Relaxed surfaces of Ti5VC3 (C2/m)

Miller indices refer to the conventional cell with roughly a = 9.3 Å, b = 7.1 Å, c = 7.6 Å, beta = 114.2°. A slab's termination, or an adsorbate's site, needn't be the most stable one. Unless it was free, the lattice is the bulk crystal's, which may come from another functional.

A (13-1) slab with Ti15V3 beyond the crystal's formula (C27Ti60V12), relaxed in r2SCAN:
99
Lattice="9.2958 0 0 -0.0287 11.0015 0 0 0 26.8213" pbc="T T F"
Ti 7.799 1.479 7.599
Ti 4.615 1.606 7.614
Ti 3.087 7.192 7.672
Ti 6.218 7.255 7.687
Ti 9.239 7.28 7.677
V 1.499 1.663 7.885
Ti 3.137 3.849 8.101
Ti 6.177 3.827 8.078
Ti 9.272 3.864 8.059
Ti 1.416 9.762 8.217
Ti 4.753 9.754 8.222
V 7.722 9.629 8.397
C 1.532 7.788 8.862
C 4.63 7.781 8.865
C 7.735 7.698 8.983
Ti 1.585 5.815 9.663
Ti 4.643 5.805 9.659
V 7.694 5.778 9.681
Ti 6.212 0.628 9.766
Ti 9.289 0.615 9.793
Ti 3.084 0.654 9.757
C 9.265 4.487 10.029
C 3.13 4.397 10.093
C 6.181 4.431 10.06
Ti 3.083 8.329 10.224
Ti 0.01 8.253 10.29
Ti 6.157 8.303 10.267
Ti 1.519 3.094 10.385
V 4.676 3.097 10.418
Ti 7.737 3.088 10.393
C 1.549 1.172 11.2
C 4.649 1.165 11.163
C 7.745 1.165 11.183
Ti 1.54 10.224 11.896
V 4.593 10.228 11.873
Ti 7.751 10.214 11.903
Ti 3.092 5.043 12.092
Ti 6.192 5.061 12.075
Ti 9.28 5.093 12.057
C 0.021 8.838 12.311
C 3.08 8.882 12.271
C 6.138 8.935 12.277
Ti 6.204 1.629 12.511
Ti 3.098 1.678 12.489
Ti 9.29 1.661 12.513
V 1.576 7.53 12.672
Ti 4.612 7.534 12.663
Ti 7.7 7.531 12.667
C 1.54 5.582 13.411
C 4.637 5.581 13.41
C 7.739 5.584 13.411
V 1.503 3.634 14.149
Ti 4.675 3.634 14.154
Ti 7.763 3.631 14.158
Ti -0.019 9.487 14.332
Ti 3.085 9.504 14.309
Ti 6.171 9.536 14.31
C 6.238 2.23 14.544
C 0 2.283 14.55
C 3.059 2.327 14.51
Ti -0.013 6.121 14.729
Ti 6.183 6.104 14.746
Ti 3.095 6.072 14.764
Ti 1.54 0.941 14.925
V 7.782 0.937 14.949
Ti 4.624 0.95 14.919
C 1.531 9.992 15.621
C 4.63 10 15.638
C 7.726 10 15.658
Ti 1.561 8.071 16.436
Ti 4.638 8.077 16.428
V 7.7 8.068 16.403
Ti 3.069 2.912 16.531
Ti -0.004 2.836 16.597
Ti 6.218 2.862 16.555
C 9.245 6.768 16.728
C 3.111 6.678 16.792
C 6.194 6.734 16.761
Ti 3.087 10.549 17.028
V 4.681 5.387 17.14
Ti -0.004 10.511 17.064
Ti 6.163 10.536 17.055
Ti 1.494 5.35 17.159
Ti 7.732 5.36 17.162
C 4.64 3.466 17.838
C 1.547 3.377 17.959
C 7.745 3.384 17.956
V 4.653 1.536 18.425
Ti 1.664 1.403 18.604
Ti 7.622 1.411 18.6
Ti 6.198 7.338 18.744
Ti 9.238 7.316 18.72
Ti 3.103 7.3 18.762
V 1.58 9.502 18.936
Ti 3.136 3.884 19.145
Ti 6.157 3.909 19.135
Ti -0.008 3.973 19.149
Ti 7.76 9.559 19.208
Ti 4.576 9.686 19.222

A (13-1) slab with Ti11V beyond the crystal's formula (C27Ti56V10), relaxed in r2SCAN:
93
Lattice="9.2958 0 0 -0.0287 11.0015 0 0 0 27.6966" pbc="T T F"
Ti 6.145 5.828 7.635
Ti 0.044 5.704 7.726
Ti 3.044 5.698 7.707
Ti 6.19 2.884 9.146
Ti 1.562 8.022 9.072
Ti 7.747 8.072 9.148
Ti -0.003 2.886 9.159
Ti 3.08 2.878 9.16
V 4.59 7.968 9.192
C 0.015 6.708 9.415
C 3.082 6.694 9.42
C 6.151 6.778 9.371
Ti 3.073 10.545 9.552
Ti 6.156 10.487 9.563
Ti -0.02 10.582 9.554
V 1.555 5.281 9.79
Ti 4.664 5.285 9.834
Ti 7.681 5.317 9.815
C 1.542 3.299 10.436
C 4.632 3.286 10.427
C 7.741 3.313 10.419
V 1.514 1.321 11.111
Ti 4.682 1.322 11.142
Ti 7.743 1.337 11.136
Ti -0.015 7.204 11.45
Ti 6.18 7.232 11.44
Ti 3.08 7.204 11.454
C 3.061 0.03 11.557
C 6.211 10.931 11.586
C 9.26 10.993 11.567
Ti -0.011 3.84 11.807
Ti 3.093 3.78 11.835
Ti 6.185 3.81 11.822
Ti 1.508 9.634 11.882
Ti 4.592 9.623 11.851
V 7.757 9.632 11.891
C 1.528 7.741 12.791
C 4.633 7.75 12.799
C 7.729 7.742 12.796
Ti 1.572 5.774 13.486
Ti 4.645 5.777 13.48
V 7.701 5.772 13.455
Ti 0.001 0.585 13.591
Ti 3.093 0.619 13.58
Ti 6.199 0.571 13.601
C 6.188 4.433 13.848
C 9.247 4.487 13.826
C 3.128 4.38 13.87
Ti -0.014 8.247 14.117
Ti 3.078 8.281 14.105
Ti 6.176 8.296 14.095
Ti 1.508 3.092 14.211
V 4.674 3.094 14.241
Ti 7.73 3.089 14.217
C 1.551 1.126 14.905
C 4.646 1.124 14.9
C 7.743 1.117 14.897
Ti 1.543 10.235 15.815
V 4.589 10.236 15.806
Ti 7.755 10.245 15.846
Ti 3.09 5.027 15.889
Ti -0.014 5.086 15.862
Ti 6.19 5.057 15.874
C 0.018 8.837 16.14
C 3.086 8.875 16.129
C 6.136 8.937 16.111
Ti -0.001 1.663 16.243
Ti 3.095 1.663 16.247
Ti 6.195 1.634 16.256
V 1.566 7.546 16.586
Ti 4.633 7.529 16.56
Ti 7.694 7.544 16.555
C 1.537 5.567 17.261
C 4.634 5.553 17.278
C 7.744 5.581 17.269
Ti 4.695 3.549 17.881
V 1.525 3.586 17.907
Ti 7.711 3.582 17.862
Ti -0.022 9.323 18.145
Ti 3.071 9.286 18.143
Ti 6.19 9.381 18.134
C 6.225 2.088 18.326
C -0.003 2.173 18.277
C 3.064 2.159 18.281
Ti 4.628 0.794 18.549
V 7.785 0.899 18.505
Ti 0 5.988 18.537
Ti 3.083 5.981 18.538
Ti 1.517 0.844 18.625
Ti 6.185 5.983 18.551
Ti 0.035 3.168 19.99
Ti 3.035 3.162 19.97
Ti 6.23 3.038 20.062

A (13-1) slab with Ti15V beyond the crystal's formula (C27Ti60V10), relaxed in r2SCAN:
97
Lattice="9.2958 0 0 -0.0287 11.0015 0 0 0 26.8179" pbc="T T F"
Ti 7.649 1.4 7.639
Ti 4.727 1.638 7.748
Ti 6.216 7.215 7.707
Ti 3.078 7.254 7.659
Ti 9.262 7.328 7.66
Ti 6.161 3.843 8.067
Ti 3.214 4.064 8.099
Ti 9.112 4.114 8.091
Ti 1.352 9.751 8.15
Ti 4.845 9.777 8.188
V 7.752 9.648 8.437
C 1.54 7.819 8.881
C 4.629 7.813 8.857
C 7.752 7.7 8.975
Ti 1.584 5.82 9.624
Ti 4.657 5.84 9.673
V 7.676 5.777 9.653
Ti 3.171 0.579 9.798
Ti 6.221 0.574 9.828
Ti 9.221 0.567 9.806
C 3.136 4.424 10.085
C 6.165 4.419 10.073
C 9.255 4.498 10.055
Ti 3.094 8.383 10.22
Ti 1.521 3.103 10.32
Ti 0.01 8.276 10.3
Ti 6.168 8.299 10.269
V 4.652 3.09 10.388
Ti 7.731 3.078 10.376
C 1.553 1.169 11.07
C 4.65 1.152 11.179
C 7.749 1.154 11.194
Ti 1.541 10.239 11.892
V 4.585 10.224 11.914
Ti 7.76 10.211 11.938
Ti 3.08 5.036 12.085
Ti -0.006 5.083 12.059
Ti 6.195 5.05 12.078
C 0.026 8.836 12.332
C 3.078 8.879 12.29
C 6.138 8.927 12.278
Ti 6.202 1.643 12.507
Ti 0.017 1.685 12.484
Ti 3.075 1.701 12.466
V 1.578 7.542 12.68
Ti 4.613 7.53 12.663
Ti 7.701 7.53 12.676
C 1.54 5.582 13.409
C 4.631 5.578 13.406
C 7.744 5.586 13.412
V 1.501 3.623 14.138
Ti 4.674 3.635 14.142
Ti 7.762 3.634 14.155
Ti 3.063 9.48 14.334
Ti 6.173 9.522 14.311
Ti 0.005 9.464 14.352
C 6.238 2.238 14.54
C 0.002 2.285 14.528
C 3.053 2.329 14.486
Ti -0.001 6.129 14.733
Ti 6.18 6.114 14.739
Ti 3.085 6.081 14.759
Ti 1.539 0.925 14.926
V 7.791 0.94 14.904
Ti 4.615 0.954 14.88
C 4.626 10.011 15.624
C 7.725 10.013 15.639
C 1.527 9.996 15.748
Ti 4.645 8.086 16.442
V 7.724 8.074 16.43
Ti 3.07 2.888 16.518
Ti 6.207 2.865 16.549
Ti 1.559 8.062 16.498
Ti 9.282 2.781 16.598
C 6.21 6.745 16.745
C 9.239 6.74 16.733
C 3.121 6.666 16.763
Ti 3.154 10.597 17.012
Ti 6.155 10.591 16.99
Ti 9.204 10.586 17.02
Ti 7.719 5.324 17.145
Ti 1.495 5.345 17.194
V 4.7 5.388 17.165
C 4.623 3.465 17.843
C 1.54 3.346 17.936
C 7.747 3.352 17.961
V 4.623 1.517 18.381
Ti 7.53 1.388 18.63
Ti 1.728 1.413 18.668
Ti 3.263 7.051 18.727
Ti 9.161 7.101 18.719
Ti 6.214 7.322 18.751
Ti 6.159 3.949 19.111
Ti 7.649 9.526 19.07
Ti 3.113 3.837 19.158
Ti 0.001 3.91 19.159
Ti 4.726 9.765 19.179

A (13-1) slab with C3Ti6 beyond the crystal's formula (C33Ti56V10), relaxed in r2SCAN:
99
Lattice="9.2958 0 0 -0.0287 11.0015 0 0 0 27.6966" pbc="T T F"
Ti 3.088 5.312 7.646
Ti 6.132 5.367 7.618
Ti 0.016 5.273 7.671
Ti 1.554 7.62 8.605
Ti 7.74 7.632 8.624
V 4.589 7.547 8.743
Ti -0.008 2.726 9.218
Ti 3.089 2.732 9.211
Ti 6.183 2.762 9.197
C 0.014 6.437 9.278
C 3.066 6.432 9.312
C 6.152 6.48 9.277
V 1.559 5.11 9.817
Ti -0.02 10.212 9.81
Ti 3.063 10.22 9.8
Ti 6.174 10.185 9.806
Ti 7.698 5.18 9.933
Ti 4.633 5.15 9.961
C 1.523 8.884 10.191
C 4.608 8.868 10.181
C 7.738 8.877 10.233
C 1.543 3.192 10.481
C 4.631 3.181 10.487
C 7.739 3.205 10.475
Ti -0.008 7.489 11.124
Ti 3.061 7.508 11.141
Ti 6.18 7.515 11.139
V 1.505 1.303 11.224
Ti 4.684 1.27 11.212
Ti 7.753 1.292 11.224
C 9.292 0.008 11.697
C 3.059 0.072 11.681
C 6.212 10.965 11.717
Ti 3.086 3.604 11.917
Ti 6.193 3.627 11.912
Ti 9.285 3.658 11.899
V 7.749 9.697 12.125
Ti 1.519 9.728 12.176
Ti 4.59 9.723 12.165
C 1.527 7.684 12.68
C 4.625 7.7 12.681
C 7.728 7.664 12.676
Ti 1.561 5.712 13.275
Ti 4.653 5.726 13.283
V 7.701 5.718 13.301
Ti 0.004 0.746 13.672
Ti 6.2 0.708 13.69
Ti 3.096 0.763 13.678
C 6.188 4.433 13.848
C 9.246 4.474 13.832
C 3.13 4.393 13.864
Ti -0.017 8.103 14.018
Ti 3.075 8.121 14.024
Ti 6.175 8.158 14.007
V 4.674 3.149 14.396
Ti 7.722 3.14 14.414
Ti 1.518 3.154 14.421
C 1.552 1.182 15.016
C 4.647 1.202 15.021
C 7.75 1.167 15.015
Ti 1.531 10.14 15.521
Ti 7.756 10.145 15.531
V 4.598 10.171 15.572
Ti 3.09 5.209 15.797
Ti 6.182 5.24 15.784
Ti -0.006 5.262 15.779
C 0.021 8.794 16.016
C 3.084 8.858 15.999
C 6.134 8.903 15.979
V 1.574 7.563 16.473
Ti 4.622 7.574 16.473
Ti 7.691 7.597 16.484
Ti 0.018 1.359 16.556
Ti 3.088 1.377 16.572
Ti 6.195 1.351 16.558
C 1.536 5.675 17.215
C 4.636 5.661 17.221
C 7.744 5.686 17.21
C 1.528 10.984 17.505
C 4.609 10.991 17.464
C 7.738 11 17.516
Ti 7.742 3.717 17.736
Ti 4.678 3.686 17.763
V 1.521 3.756 17.88
Ti -0.012 9.648 17.896
Ti 3.071 9.656 17.887
Ti 6.173 9.683 17.891
C 0.013 2.435 18.384
C 3.065 2.43 18.419
C 6.223 2.387 18.42
Ti -0.009 6.135 18.486
Ti 3.087 6.141 18.478
Ti 6.192 6.104 18.5
V 7.786 1.319 18.953
Ti 1.526 1.247 19.092
Ti 4.636 1.235 19.072
Ti 3.063 3.594 20.026
Ti 6.244 3.5 20.078
Ti -0.009 3.554 20.051

A (13-1) slab with C2Ti15V3 beyond the crystal's formula (C23Ti50V10), relaxed in r2SCAN:
83
Lattice="9.2958 0 0 -0.0287 11.0015 0 0 0 24.5781" pbc="T T F"
Ti 4.758 1.545 7.61
Ti 7.809 1.483 7.574
C 6.31 0.101 7.703
Ti 3.081 7.189 7.676
Ti 6.204 7.193 7.711
Ti 9.239 7.259 7.678
V 1.521 1.7 7.919
Ti 0.025 3.977 8.046
Ti 3.139 3.882 8.101
Ti 6.168 3.947 8.074
Ti 1.4 9.767 8.184
Ti 4.721 9.769 8.152
V 7.633 9.692 8.317
C 1.522 7.804 8.859
C 4.617 7.781 8.863
C 7.729 7.719 8.957
Ti 1.588 5.832 9.676
Ti 4.649 5.814 9.681
V 7.689 5.786 9.668
Ti 0.007 0.582 9.812
Ti 3.087 0.647 9.768
Ti 6.207 0.579 9.84
C 9.268 4.505 10.031
C 3.134 4.409 10.094
C 6.185 4.422 10.075
Ti 3.076 8.355 10.219
Ti 7.754 3.063 10.29
Ti -0.008 8.287 10.264
Ti 6.151 8.317 10.25
Ti 1.523 3.087 10.355
V 4.671 3.078 10.368
C 1.551 1.167 11.207
C 4.647 1.157 11.18
C 7.748 1.167 11.18
V 4.588 10.22 11.916
Ti 7.752 10.226 11.946
Ti 1.545 10.227 11.952
Ti 3.087 5.013 12.11
Ti 6.198 5.017 12.096
Ti 9.275 5.058 12.068
C 0.017 8.82 12.304
C 3.079 8.867 12.289
C 6.142 8.913 12.274
Ti 3.101 1.718 12.468
Ti 6.208 1.673 12.51
Ti 9.286 1.715 12.482
Ti 4.614 7.506 12.626
Ti 7.703 7.507 12.633
V 1.571 7.513 12.662
C 1.541 5.575 13.398
C 4.636 5.565 13.371
C 7.735 5.564 13.398
Ti 4.665 3.645 14.223
V 1.517 3.654 14.21
Ti 7.73 3.668 14.288
Ti 0.008 9.416 14.328
Ti 6.167 9.446 14.314
Ti 3.083 9.378 14.359
C 6.216 2.227 14.547
C 0.002 2.31 14.503
C 3.054 2.323 14.484
Ti 9.276 6.153 14.738
Ti 3.101 6.085 14.81
Ti 6.181 6.149 14.766
Ti 1.538 0.917 14.897
Ti 4.599 0.899 14.902
V 7.795 0.946 14.91
C 7.726 10.014 15.621
C 4.637 9.929 15.719
C 1.542 9.952 15.716
V 7.821 8.042 16.262
Ti 1.437 7.964 16.426
Ti 4.759 7.966 16.394
Ti 0.02 2.785 16.504
Ti 3.048 2.85 16.477
Ti 6.162 2.755 16.532
V 4.666 5.032 16.659
C 9.174 6.63 16.875
Ti 3.078 10.544 16.902
Ti 6.215 10.475 16.9
Ti 9.25 10.54 16.867
Ti 1.429 5.186 16.968
Ti 7.675 5.249 17.004

A (13-1) slab with C2Ti15V beyond the crystal's formula (C29Ti60V10), relaxed in r2SCAN:
99
Lattice="9.2958 0 0 -0.0287 11.0015 0 0 0 26.8179" pbc="T T F"
Ti 7.801 1.478 7.622
Ti 4.863 1.567 7.645
C 6.353 0.114 7.717
Ti 3.078 7.241 7.664
Ti 6.2 7.161 7.729
Ti 9.248 7.318 7.658
Ti 6.153 3.933 8.064
Ti 3.217 4.059 8.106
Ti 9.147 4.233 8.084
Ti 1.369 9.753 8.14
Ti 4.77 9.773 8.149
V 7.682 9.714 8.352
C 1.524 7.829 8.875
C 4.62 7.795 8.868
C 7.741 7.73 8.954
Ti 1.589 5.837 9.639
Ti 4.655 5.838 9.698
V 7.671 5.8 9.663
Ti 3.177 0.608 9.789
Ti 9.24 0.55 9.831
Ti 6.218 0.552 9.865
C 3.132 4.424 10.09
C 6.175 4.417 10.083
C 9.251 4.518 10.061
Ti 3.082 8.395 10.213
Ti 1.508 3.104 10.292
Ti 7.744 3.071 10.323
Ti -0.009 8.307 10.277
Ti 6.163 8.316 10.255
V 4.648 3.084 10.356
C 1.56 1.174 11.067
C 4.651 1.155 11.176
C 7.752 1.157 11.189
Ti 1.54 10.247 11.906
V 4.582 10.224 11.91
Ti 7.762 10.218 11.953
Ti 3.08 5.02 12.093
Ti 6.194 5.032 12.087
Ti -0.006 5.071 12.066
C 0.024 8.834 12.328
C 3.075 8.882 12.286
C 6.136 8.927 12.273
Ti 0.02 1.708 12.479
Ti 3.079 1.723 12.458
Ti 6.204 1.657 12.507
Ti 4.61 7.525 12.644
Ti 7.699 7.525 12.65
V 1.575 7.54 12.668
C 1.54 5.582 13.409
C 4.631 5.578 13.407
C 7.745 5.587 13.411
V 1.505 3.625 14.15
Ti 4.676 3.64 14.168
Ti 7.765 3.64 14.174
Ti 3.06 9.457 14.339
Ti 6.171 9.508 14.311
Ti 0.001 9.442 14.36
C 6.239 2.238 14.545
C 0.004 2.283 14.532
C 3.055 2.331 14.49
Ti -0.001 6.145 14.725
Ti 6.181 6.132 14.731
Ti 3.085 6.093 14.752
Ti 1.54 0.918 14.912
Ti 4.613 0.947 14.865
V 7.794 0.941 14.908
C 4.623 10.008 15.628
C 7.725 10.01 15.642
C 1.519 9.991 15.751
Ti 3.088 2.857 16.541
Ti 1.572 8.06 16.525
Ti 4.631 8.094 16.495
V 7.727 8.081 16.462
Ti -0.003 2.769 16.605
Ti 6.212 2.849 16.563
C 6.2 6.748 16.735
C 9.243 6.741 16.728
C 3.124 6.647 16.757
Ti 3.135 10.614 16.987
Ti 6.158 10.612 16.953
Ti 9.199 10.557 17.029
Ti 7.72 5.327 17.12
Ti 1.491 5.328 17.179
V 4.704 5.364 17.154
C 1.555 3.335 17.943
C 4.635 3.435 17.864
C 7.755 3.37 17.949
V 4.694 1.45 18.466
Ti 1.711 1.412 18.678
Ti 7.605 1.391 18.669
Ti 3.229 6.932 18.734
Ti 9.159 7.105 18.712
Ti 6.222 7.232 18.753
C 6.051 0.049 19.101
Ti 6.175 4.003 19.089
Ti 3.127 3.847 19.159
Ti 0.001 3.924 19.154
Ti 7.512 9.598 19.173
Ti 4.574 9.687 19.196

A (13-1) slab with CTi20V4 beyond the crystal's formula (C25Ti60V12), relaxed in r2SCAN:
97
Lattice="9.2958 0 0 -0.0287 11.0015 0 0 0 26.8213" pbc="T T F"
Ti 7.82 1.585 7.611
Ti 3.068 7.216 7.673
Ti 9.252 7.168 7.731
Ti 6.216 7.269 7.685
Ti 4.619 1.734 7.799
V 1.494 1.707 7.874
Ti 2.949 3.945 8.091
Ti 6.366 3.975 8.083
Ti 9.278 3.938 8.159
Ti 1.426 9.764 8.217
Ti 4.723 9.76 8.216
V 7.719 9.674 8.389
C 1.534 7.799 8.883
C 4.623 7.801 8.858
C 7.729 7.762 8.964
Ti 4.643 5.815 9.642
Ti 1.589 5.83 9.696
V 7.625 5.85 9.661
Ti 0.011 0.635 9.796
Ti 3.09 0.623 9.785
Ti 6.216 0.608 9.784
C 3.16 4.408 10.089
C 6.163 4.434 10.077
Ti 3.086 8.333 10.237
Ti 0.003 8.231 10.294
Ti 6.152 8.319 10.267
Ti 1.567 3.08 10.419
V 4.676 3.106 10.381
Ti 7.763 3.101 10.407
C 1.563 1.163 11.21
C 4.657 1.159 11.178
C 7.74 1.178 11.174
Ti 1.544 10.221 11.908
V 4.588 10.224 11.893
Ti 7.752 10.223 11.904
Ti 9.28 5.096 12.022
Ti 3.076 5.05 12.088
Ti 6.201 5.066 12.073
C 0.018 8.84 12.311
C 3.075 8.869 12.292
C 6.14 8.935 12.278
Ti 6.209 1.627 12.511
Ti -0.003 1.698 12.488
Ti 3.11 1.68 12.491
V 1.566 7.53 12.677
Ti 4.615 7.526 12.661
Ti 7.699 7.536 12.669
C 1.54 5.582 13.411
C 4.623 5.579 13.419
C 7.753 5.586 13.402
V 1.514 3.634 14.145
Ti 4.676 3.629 14.152
Ti 7.76 3.639 14.16
Ti 3.083 9.467 14.334
Ti 6.166 9.538 14.311
Ti 9.266 9.485 14.33
C 6.235 2.23 14.543
C 0.004 2.296 14.529
C 3.062 2.325 14.51
Ti 0.003 6.115 14.733
Ti 6.174 6.099 14.749
Ti 3.095 6.069 14.799
Ti 1.536 0.944 14.913
Ti 4.623 0.942 14.918
V 7.788 0.941 14.929
C 1.516 10.001 15.611
C 4.635 9.987 15.647
C 7.718 10.006 15.643
Ti 1.513 8.084 16.402
Ti 4.612 8.064 16.414
V 7.699 8.059 16.44
Ti 3.076 2.934 16.527
Ti -0.007 2.832 16.585
Ti 6.223 2.845 16.554
C 6.212 6.73 16.744
C 9.216 6.757 16.732
Ti -0.011 10.541 17.037
Ti 3.069 10.53 17.025
Ti 6.159 10.556 17.038
Ti 1.49 5.335 17.125
V 4.75 5.314 17.16
Ti 7.733 5.35 17.179
C 1.546 3.366 17.939
C 4.647 3.403 17.857
C 7.752 3.364 17.964
V 4.657 1.491 18.432
Ti 1.653 1.401 18.604
Ti 7.652 1.405 18.605
Ti 0.13 7.219 18.73
Ti 3.097 7.226 18.662
Ti 6.009 7.189 18.738
V 1.585 9.457 18.948
Ti 7.756 9.43 19.022
Ti 0.012 3.949 19.149
Ti 6.159 3.895 19.137
Ti 3.123 3.997 19.091
Ti 4.556 9.58 19.21

A (13-1) slab with CTi20V2 beyond the crystal's formula (C25Ti60V10), relaxed in r2SCAN:
95
Lattice="9.2958 0 0 -0.0287 11.0015 0 0 0 26.8179" pbc="T T F"
Ti 7.7 1.535 7.704
Ti 3.065 7.235 7.671
Ti 6.219 7.21 7.716
Ti 9.255 7.256 7.71
Ti 4.762 1.693 7.81
Ti 6.221 3.937 8.092
Ti 3.15 4.098 8.113
Ti 9.121 4.199 8.243
Ti 1.365 9.74 8.165
Ti 4.827 9.767 8.179
V 7.754 9.671 8.413
C 1.54 7.819 8.901
C 4.623 7.821 8.853
C 7.737 7.756 8.983
Ti 1.608 5.826 9.66
Ti 4.65 5.857 9.693
V 7.591 5.857 9.696
Ti 3.19 0.568 9.804
Ti 6.231 0.555 9.835
Ti 9.225 0.601 9.811
C 3.161 4.421 10.097
C 6.149 4.432 10.101
Ti 3.095 8.379 10.233
Ti 0.004 8.249 10.309
Ti 6.157 8.32 10.274
Ti 1.555 3.081 10.351
V 4.659 3.104 10.389
Ti 7.763 3.1 10.378
C 1.577 1.159 11.074
C 4.666 1.146 11.184
C 7.746 1.171 11.198
Ti 1.546 10.237 11.899
V 4.581 10.22 11.928
Ti 7.76 10.222 11.943
Ti 9.281 5.096 12.003
Ti 3.065 5.033 12.091
Ti 6.199 5.051 12.088
C 0.022 8.843 12.33
C 3.074 8.87 12.309
C 6.138 8.929 12.283
Ti 6.207 1.641 12.507
Ti 0.027 1.717 12.459
Ti 3.091 1.699 12.467
V 1.568 7.54 12.684
Ti 4.613 7.522 12.657
Ti 7.7 7.533 12.67
C 1.54 5.582 13.409
C 4.612 5.58 13.418
C 7.763 5.585 13.399
V 1.512 3.624 14.134
Ti 4.675 3.631 14.148
Ti 7.762 3.643 14.161
Ti 6.168 9.524 14.311
Ti 3.052 9.447 14.358
Ti -0.011 9.466 14.351
C 6.237 2.235 14.535
C 0.005 2.295 14.509
C 3.057 2.322 14.488
Ti 0.014 6.131 14.727
Ti 6.177 6.114 14.73
Ti 3.094 6.069 14.815
Ti 1.533 0.928 14.919
Ti 4.616 0.943 14.875
V 7.795 0.945 14.89
C 4.63 9.993 15.62
C 7.71 10.019 15.634
C 1.503 10.005 15.744
Ti 4.613 8.065 16.44
V 7.716 8.06 16.429
Ti 6.218 2.845 16.544
Ti 3.075 2.916 16.509
Ti 1.524 8.084 16.467
Ti 9.28 2.786 16.585
C 6.227 6.732 16.717
C 9.214 6.744 16.721
Ti 3.15 10.564 17.007
Ti 6.144 10.61 16.983
Ti 9.185 10.596 17.014
V 4.784 5.307 17.121
Ti 7.726 5.307 17.125
Ti 1.472 5.339 17.158
C 4.638 3.409 17.835
C 1.54 3.346 17.917
C 7.752 3.344 17.965
V 4.621 1.494 18.405
Ti 7.548 1.398 18.639
Ti 3.254 6.965 18.575
Ti 1.715 1.425 18.653
Ti 9.225 7.067 18.705
Ti 6.154 7.227 18.726
Ti 7.613 9.472 19.008
Ti 0.014 3.93 19.147
Ti 3.121 3.909 19.108
Ti 6.156 3.955 19.102
Ti 4.675 9.629 19.114

A (13-1) slab with Ti17V beyond the crystal's formula (C27Ti62V10), relaxed in r2SCAN:
99
Lattice="9.2958 0 0 -0.0287 11.0015 0 0 0 29.9079" pbc="T T F"
Ti 3.307 1.494 8.323
Ti 1.581 3.609 9.13
Ti 4.768 3.541 9.195
Ti -0.013 9.396 9.188
Ti 3.091 9.533 9.217
Ti 6.112 9.455 9.202
Ti 3.071 5.922 9.607
Ti 6.053 6.275 9.64
Ti 7.666 0.885 9.715
Ti 0.112 6.106 9.664
Ti 1.366 0.898 9.833
V 4.818 0.825 10.007
C 1.516 9.891 10.445
C 7.709 9.929 10.399
C 4.612 9.827 10.526
Ti 7.771 7.936 11.144
Ti 1.549 7.924 11.183
V 4.578 7.888 11.169
Ti 3.118 2.73 11.276
Ti 6.147 2.728 11.398
Ti 0.041 2.773 11.356
C 0.027 6.538 11.634
C 3.076 6.548 11.595
C 6.144 6.637 11.613
Ti 3.045 10.411 11.835
Ti 6.19 10.392 11.838
Ti 9.248 10.443 11.794
V 1.559 5.213 11.933
Ti 4.633 5.206 11.93
Ti 7.696 5.243 11.913
C 1.557 3.279 12.697
C 4.631 3.278 12.727
C 7.746 3.311 12.657
V 1.508 1.343 13.415
Ti 7.752 1.365 13.435
Ti 4.667 1.335 13.456
Ti 3.086 7.204 13.603
Ti 6.179 7.233 13.605
Ti 9.275 7.186 13.621
C 3.051 0.05 13.834
C 9.29 0.014 13.831
C 6.207 10.967 13.87
Ti 3.091 3.766 14.036
Ti 9.284 3.822 14.026
Ti 6.194 3.802 14.051
Ti 1.498 9.668 14.237
Ti 4.59 9.674 14.243
V 7.757 9.676 14.239
C 1.53 7.711 14.952
C 4.629 7.723 14.956
C 7.727 7.717 14.954
Ti 1.569 5.761 15.665
Ti 4.661 5.766 15.671
V 7.698 5.759 15.669
Ti 6.199 0.611 15.882
Ti 9.29 0.631 15.857
Ti 3.096 0.667 15.872
C 9.247 4.468 16.038
C 3.137 4.383 16.074
C 6.193 4.419 16.076
Ti -0.02 8.202 16.303
Ti 3.072 8.231 16.305
Ti 6.18 8.249 16.287
Ti 1.52 3.098 16.451
V 4.679 3.091 16.493
Ti 7.732 3.068 16.473
C 1.557 1.155 17.18
C 4.631 1.155 17.211
C 7.737 1.122 17.251
Ti 1.526 10.229 17.978
V 4.6 10.222 17.975
Ti 7.759 10.192 17.995
Ti 3.114 5.023 18.073
Ti 6.207 4.991 18.114
Ti 9.265 5.043 18.07
C 0.015 8.798 18.295
C 3.083 8.887 18.313
C 6.132 8.897 18.274
Ti 0.041 1.705 18.51
Ti 3.07 1.704 18.632
Ti 6.147 1.66 18.552
V 1.581 7.547 18.739
Ti 4.61 7.511 18.725
Ti 7.684 7.498 18.763
C 1.547 5.607 19.382
C 4.642 5.544 19.463
C 7.746 5.506 19.509
V 1.37 3.608 19.901
Ti 4.822 3.536 20.075
Ti 7.817 3.549 20.193
Ti 6.047 9.328 20.244
Ti 0.106 9.16 20.268
Ti 3.088 9.513 20.301
Ti 1.419 0.892 20.713
Ti 3.068 5.901 20.691
Ti 0.047 5.98 20.706
Ti 6.172 6.039 20.72
Ti 4.607 0.824 20.778
Ti 2.88 2.939 21.585
